Relaxed structures: MgTcF6

Hydrostatic pressure was applied to MgTcF6. The atoms and the lattice relaxed at each pressure.

MgTcF6 (R-3), relaxed in PBEsol (VASP) (doubtful: two programs disagree under PBEsol):
{"group": "R-3", "cell": {"a": 5.33, "c": 13.51}, "sites": [["F", "18f", 0.0046, 0.4244, 0.2491], ["Mg", "3a", 0, 0, 0], ["Tc", "3b", 0, 0, 0.5]]}

MgTcF6 (R-3), at 5 GPa, relaxed in r2SCAN (VASP):
{"group": "R-3", "cell": {"a": 4.753, "c": 13.719}, "sites": [["F", "18f", 0.0026, 0.3434, 0.2499], ["Mg", "3a", 0, 0, 0], ["Tc", "3b", 0, 0, 0.5]]}

MgTcF6 (R-3), at 5 GPa, relaxed in PBEsol (VASP):
{"group": "R-3", "cell": {"a": 4.77, "c": 13.71}, "sites": [["F", "18f", 0.0044, 0.3456, 0.2495], ["Mg", "3a", 0, 0, 0], ["Tc", "3b", 0, 0, 0.5]]}

MgTcF6 (R-3), at 10 GPa, relaxed in r2SCAN (VASP):
{"group": "R-3", "cell": {"a": 4.637, "c": 13.596}, "sites": [["F", "18f", 0.0014, 0.6704, 0.2502], ["Mg", "3a", 0, 0, 0], ["Tc", "3b", 0, 0, 0.5]]}

MgTcF6 (R-3), at 10 GPa, relaxed in PBEsol (VASP):
{"group": "R-3", "cell": {"a": 4.639, "c": 13.594}, "sites": [["F", "18f", 0.0019, 0.3383, 0.9166], ["Mg", "3a", 0, 0, 0], ["Tc", "3b", 0, 0, 0.5]]}

MgTcF6 (R-3), at 20 GPa, relaxed in r2SCAN (VASP) (doubtful: two programs disagree under PBEsol):
{"group": "R-3", "cell": {"a": 4.515, "c": 13.288}, "sites": [["F", "18f", 0.001, 0.319, 0.7493], ["Mg", "3a", 0, 0, 0], ["Tc", "3b", 0, 0, 0.5]]}

MgTcF6 (R-3), at 20 GPa, relaxed in PBEsol (VASP) (doubtful: two programs disagree under PBEsol):
{"group": "R-3", "cell": {"a": 4.511, "c": 13.271}, "sites": [["F", "18f", 0.0006, 0.6831, 0.2505], ["Mg", "3a", 0, 0, 0], ["Tc", "3b", 0, 0, 0.5]]}
